Relaxed crystal structures

NaVO2 (I41/a), relaxed in r2SCAN+U:
{"group": "I4_1/a", "origin": 2, "cell": {"a": 6.196, "c": 8.609}, "sites": [["Na", "8c", 0, 0, 0], ["V", "8d", 0, 0, 0.5], ["O", "16f", 0.0101, 0.028, 0.7338]]}

CaV2O4 (Fddd), relaxed in r2SCAN+U:
{"group": "Fddd", "origin": 2, "cell": {"a": 8.214, "b": 8.778, "c": 9.329}, "sites": [["Ca", "8a", 0.125, 0.125, 0.125], ["V", "16d", 0.5, 0.5, 0.5], ["O", "32h", 0.0078, 0.0217, 0.7253]]}

CaGa2O4 (Fd-3m), relaxed in r2SCAN+U:
{"group": "Fd-3m", "origin": 2, "cell": {"a": 8.688}, "sites": [["Ca", "8a", 0.125, 0.125, 0.125], ["Ga", "16d", 0.5, 0.5, 0.5], ["O", "32e", 0.2685, 0.2685, 0.2685]]}

Li3V2O5 (P1), relaxed in r2SCAN+U:
{"group": "P1", "cell": {"a": 5.021, "b": 5.044, "c": 7.636, "alpha": 71.01, "beta": 83.41, "gamma": 70.42}, "sites": [["Li", "1a", 0, 0, 0], ["Li", "1a", 0.0025, 0.1968, 0.6126], ["Li", "1a", 0.4976, 0.2944, 0.4106], ["Li", "1a", 0.5004, 0.4976, 0.0133], ["Li", "1a", 0.5031, 0.0923, 0.811], ["Li", "1a", 0.508, 0.9137, 0.1885], ["V", "1a", 0.0063, 0.5915, 0.8112], ["V", "1a", 0.0065, 0.7996, 0.4073], ["V", "1a", 0.5012, 0.6953, 0.6014], ["V", "1a", 0.9958, 0.3988, 0.2014], ["O", "1a", 0.2174, 0.6261, 0.2177], ["O", "1a", 0.2329, 0.2656, 0.0073], ["O", "1a", 0.2379, 0.8232, 0.7966], ["O", "1a", 0.247, 0.0361, 0.4028], ["O", "1a", 0.2483, 0.4484, 0.6133], ["O", "1a", 0.7544, 0.5628, 0.4046], ["O", "1a", 0.7621, 0.3841, 0.7969], ["O", "1a", 0.7622, 0.9283, 0.6086], ["O", "1a", 0.7694, 0.7301, 0.0069], ["O", "1a", 0.7727, 0.1697, 0.2136]]}

Li3V2O5 (P-1), relaxed in r2SCAN+U:
{"group": "P-1", "cell": {"a": 5.068, "b": 5.803, "c": 6.456, "alpha": 77.53, "beta": 74.7, "gamma": 71.95}, "sites": [["V", "2i", 0.196, 0.0572, 0.0974], ["V", "2i", 0.0045, 0.2582, 0.5034], ["Li", "2i", 0.5908, 0.1587, 0.3046], ["Li", "2i", 0.4099, 0.3609, 0.6964], ["Li", "2i", 0.7813, 0.4567, 0.9082], ["O", "2i", 0.7215, 0.0461, 0.6042], ["O", "2i", 0.081, 0.1443, 0.8129], ["O", "2i", 0.5066, 0.221, -0.0038], ["O", "2i", 0.9292, 0.3257, 0.1979], ["O", "2i", 0.2848, 0.4497, 0.4081]]}

LiVO2 (C2/m), relaxed in r2SCAN+U:
{"group": "C2/m", "cell": {"a": 5.087, "b": 2.905, "c": 5.153, "beta": 110.09}, "sites": [["Li", "2a", 0, 0, 0], ["V", "2d", 0, 0.5, 0.5], ["O", "4i", 0.2401, 0, 0.7315]]}

LiVO2 (Cm), no spin, relaxed in r2SCAN+U:
{"group": "Cm", "cell": {"a": 4.85, "b": 8.391, "c": 5.217, "beta": 108.01}, "sites": [["V", "2a", 0.033, 0, 0], ["V", "4b", 0.4606, 0.1431, -0.0019], ["Li", "2a", 0.5041, 0, 0.5175], ["Li", "4b", 0.4826, 0.3306, 0.4954], ["O", "2a", 0.7303, 0, 0.2358], ["O", "4b", 0.7301, 0.3316, 0.2351], ["O", "2a", 0.2244, 0, 0.7197], ["O", "4b", 0.246, 0.3338, 0.783]]}

Li5V3O8 (C2), relaxed in r2SCAN+U:
{"group": "C2", "cell": {"a": 5.804, "b": 8.163, "c": 6.443, "beta": 116.15}, "sites": [["Li", "2a", 0, 0, 0], ["Li", "4c", 0.1172, 0.2414, 0.7323], ["Li", "4c", 0.2494, 0.9986, 0.491], ["V", "2a", 0, 0.4926, 0], ["V", "4c", 0.1194, 0.7523, 0.7444], ["O", "2a", 0, 0.2571, 0], ["O", "2a", 0, 0.7401, 0], ["O", "4c", 0.121, 0.5225, 0.7621], ["O", "4c", 0.1269, 0.977, 0.7566], ["O", "4c", 0.232, 0.7486, 0.5005]]}

Li3V2O5 (P1), relaxed in r2SCAN+U:
{"group": "P1", "cell": {"a": 5.023, "b": 5.781, "c": 6.439, "alpha": 103.19, "beta": 97.31, "gamma": 106.18}, "sites": [["Li", "1a", 0, 0, 0], ["Li", "1a", 0.0005, 0.5243, 0.0062], ["Li", "1a", 0.1849, 0.9012, 0.4031], ["Li", "1a", 0.1965, 0.4259, 0.3969], ["Li", "1a", 0.3808, 0.8078, 0.7871], ["Li", "1a", 0.8071, 0.6306, 0.6138], ["V", "1a", 0.393, 0.3228, 0.7959], ["V", "1a", 0.5963, 0.2142, 0.2041], ["V", "1a", 0.5973, 0.7213, 0.2008], ["V", "1a", 0.7906, 0.1063, 0.6041], ["O", "1a", 0.0956, 0.9857, 0.704], ["O", "1a", 0.1082, 0.4397, 0.7033], ["O", "1a", 0.3112, 0.3766, 0.097], ["O", "1a", 0.3261, 0.8658, 0.1132], ["O", "1a", 0.5119, 0.7781, 0.4955], ["O", "1a", 0.5137, 0.2674, 0.5059], ["O", "1a", 0.6662, 0.169, 0.9015], ["O", "1a", 0.679, 0.65, 0.9059], ["O", "1a", 0.8603, 0.5598, 0.2897], ["O", "1a", 0.8874, 0.0531, 0.2991]]}

Li2VO3 (C2/m), relaxed in r2SCAN+U:
{"group": "C2/m", "cell": {"a": 4.918, "b": 8.763, "c": 4.986, "beta": 107.65}, "sites": [["Li", "2a", 0, 0, 0], ["V", "4g", 0, 0.3393, 0], ["Li", "4h", 0, 0.1594, 0.5], ["Li", "2d", 0, 0.5, 0.5], ["O", "8j", 0.2632, 0.1764, 0.2253], ["O", "4i", 0.2266, 0.5, 0.2338]]}

Li3V2O5 (C2/c), relaxed in r2SCAN+U:
{"group": "C2/c", "cell": {"a": 5.036, "b": 14.188, "c": 5.094, "beta": 111.86}, "sites": [["V", "4e", 0, 0.0461, 0.25], ["V", "4e", 0, 0.6539, 0.25], ["Li", "4e", 0, 0.2536, 0.25], ["Li", "4e", 0, 0.4476, 0.25], ["Li", "4e", 0, 0.8468, 0.25], ["O", "8f", 0.2452, 0.0522, 0.0035], ["O", "8f", 0.231, 0.6461, 0.0347], ["O", "4c", 0.25, 0.25, 0]]}
